Relaxed structures: Fm-3m Pt(111) on I4/mmm Ca4Bi2O(001)

10 cells of Pt(111) on 3 of Ca4Bi2O(001), with [1-21] along [010]; the film is strained by +1.8% and −2.0% in the plane and +0.3% along its normal. The learned potential PET-MAD placed the film on the substrate, for up to three pairs of terminations. DFT then relaxed up to 6 Å on each side of the interface, with the rest of the substrate held and the rest of the film rigid, and the same atoms of each slab alone.

The interface (Bi18Ca36O9Pt60), relaxed in r2SCAN+rVV10:
123
Lattice="4.7218 0 0 0 14.1655 0 0 0 50.4" pbc="T T F"
Ca 4.719 0 7.542
Ca 4.719 4.722 7.542
Ca 4.719 9.444 7.542
Bi 2.355 2.361 7.686
Bi 2.355 7.083 7.686
Bi 2.355 11.805 7.686
O 4.721 4.72 10.003
O 4.721 9.442 10.003
O 4.721 14.164 10.003
Ca 2.358 -0.001 10.067
Ca 0 2.36 10.068
Ca 2.358 4.721 10.067
Ca 0 7.082 10.068
Ca 2.358 9.443 10.067
Ca 0 11.803 10.068
Bi 2.361 2.361 12.386
Bi 2.361 7.083 12.386
Bi 2.361 11.805 12.386
Ca 0 0 12.758
Ca 0 4.722 12.758
Ca 0 9.444 12.758
Ca 2.361 2.361 15.616
Ca 2.361 7.083 15.616
Ca 2.361 11.805 15.616
Bi 0 0 15.987
Bi 0 4.722 15.987
Bi 0 9.444 15.987
Ca 2.361 0 18.303
Ca 0 2.361 18.303
O 2.361 2.361 18.303
Ca 2.361 4.722 18.303
Ca 0 7.083 18.303
O 2.361 7.083 18.303
Ca 2.361 9.444 18.303
Ca 0 11.805 18.303
O 2.361 11.805 18.303
Bi 0 0 20.619
Bi 0 4.722 20.619
Bi 0 9.444 20.619
Ca 2.361 2.361 20.991
Ca 2.361 7.083 20.991
Ca 2.361 11.805 20.991
Ca 0 0 23.849
Ca 0 4.722 23.849
Ca 0 9.444 23.849
Bi 2.361 2.361 24.22
Bi 2.361 7.083 24.22
Bi 2.361 11.805 24.22
O 4.709 0.005 26.347
O 4.709 9.438 26.346
O 0.017 4.721 26.361
Ca 2.35 0.002 26.473
Ca 0.002 2.359 26.474
Ca 2.377 4.721 26.474
Ca 0.001 7.083 26.473
Ca 2.35 9.441 26.472
Ca 4.713 11.804 26.462
Bi 2.363 2.36 28.83
Bi 2.363 7.082 28.829
Bi 2.362 11.803 28.772
Ca 0.042 4.721 29.104
Ca 4.708 9.462 29.116
Ca 4.708 14.144 29.116
Pt 1.265 11.808 31.35
Pt 3.639 1.875 31.387
Pt 1.283 3.3 31.402
Pt 1.283 6.15 31.401
Pt 3.639 7.575 31.388
Pt 1.277 0.467 31.558
Pt 3.606 4.725 31.608
Pt 1.277 8.983 31.559
Pt 3.604 10.405 31.553
Pt 3.604 13.21 31.554
Pt 2.885 0.48 33.825
Pt 0.483 1.906 33.764
Pt 2.866 3.289 33.81
Pt 0.553 4.724 33.753
Pt 2.866 6.158 33.81
Pt 0.483 7.541 33.764
Pt 2.885 8.967 33.824
Pt 0.518 10.405 33.794
Pt 2.856 11.806 33.847
Pt 0.518 13.208 33.794
Pt 2.096 1.896 36.046
Pt 4.466 3.312 36.05
Pt 4.466 6.134 36.049
Pt 2.096 7.55 36.046
Pt 4.464 0.483 36.068
Pt 2.098 4.723 36.064
Pt 4.464 8.963 36.068
Pt 2.1 10.38 36.071
Pt 4.472 11.806 36.062
Pt 2.1 13.231 36.071
Pt 1.33 0.473 38.305
Pt 3.691 1.89 38.305
Pt 1.33 3.306 38.305
Pt 3.691 4.723 38.305
Pt 1.33 6.139 38.305
Pt 3.691 7.556 38.305
Pt 1.33 8.972 38.305
Pt 3.691 10.389 38.305
Pt 1.33 11.805 38.305
Pt 3.691 13.222 38.305
Pt 2.917 0.473 40.559
Pt 0.556 1.89 40.559
Pt 2.917 3.306 40.559
Pt 0.556 4.723 40.559
Pt 2.917 6.139 40.559
Pt 0.556 7.556 40.559
Pt 2.917 8.972 40.559
Pt 0.556 10.389 40.559
Pt 2.917 11.806 40.559
Pt 0.556 13.222 40.559
Pt 4.501 0.476 42.851
Pt 2.14 1.893 42.851
Pt 4.501 3.309 42.851
Pt 2.14 4.726 42.851
Pt 4.501 6.142 42.851
Pt 2.14 7.559 42.851
Pt 4.501 8.975 42.851
Pt 2.14 10.392 42.851
Pt 4.501 11.808 42.851
Pt 2.14 13.225 42.851

The strained slab of Fm-3m Pt(111) alone (Pt60), relaxed in r2SCAN+rVV10:
60
Lattice="4.7218 0 0 0 14.1655 0 0 0 25.6" pbc="T T F"
Pt 1.238 0.476 7.162
Pt 3.599 1.892 7.161
Pt 1.239 3.308 7.162
Pt 3.599 4.725 7.161
Pt 1.239 6.142 7.162
Pt 3.6 7.559 7.162
Pt 1.238 8.975 7.162
Pt 3.599 10.392 7.163
Pt 1.239 11.808 7.163
Pt 3.599 13.224 7.162
Pt 2.855 0.471 9.437
Pt 0.494 1.888 9.438
Pt 2.855 3.304 9.437
Pt 0.494 4.72 9.437
Pt 2.855 6.137 9.437
Pt 0.494 7.553 9.438
Pt 2.855 8.969 9.438
Pt 0.494 10.386 9.438
Pt 2.855 11.803 9.439
Pt 0.494 13.22 9.438
Pt 4.471 0.467 11.683
Pt 2.111 1.884 11.683
Pt 4.471 3.3 11.683
Pt 2.11 4.716 11.683
Pt 4.472 6.133 11.683
Pt 2.111 7.549 11.683
Pt 4.472 8.966 11.683
Pt 2.111 10.382 11.683
Pt 4.472 11.799 11.683
Pt 2.111 13.216 11.683
Pt 1.352 0.465 13.927
Pt 3.713 1.881 13.927
Pt 1.352 3.298 13.927
Pt 3.713 4.714 13.927
Pt 1.352 6.131 13.927
Pt 3.713 7.547 13.927
Pt 1.352 8.964 13.927
Pt 3.713 10.38 13.927
Pt 1.352 11.797 13.927
Pt 3.713 13.214 13.927
Pt 2.939 0.465 16.18
Pt 0.578 1.881 16.18
Pt 2.939 3.298 16.18
Pt 0.578 4.714 16.18
Pt 2.939 6.131 16.18
Pt 0.578 7.547 16.18
Pt 2.939 8.964 16.18
Pt 0.578 10.38 16.18
Pt 2.939 11.797 16.18
Pt 0.578 13.214 16.18
Pt 4.522 0.468 18.473
Pt 2.161 1.884 18.473
Pt 4.522 3.301 18.473
Pt 2.161 4.717 18.473
Pt 4.522 6.134 18.473
Pt 2.161 7.55 18.473
Pt 4.522 8.967 18.473
Pt 2.161 10.383 18.473
Pt 4.522 11.8 18.473
Pt 2.161 13.216 18.473
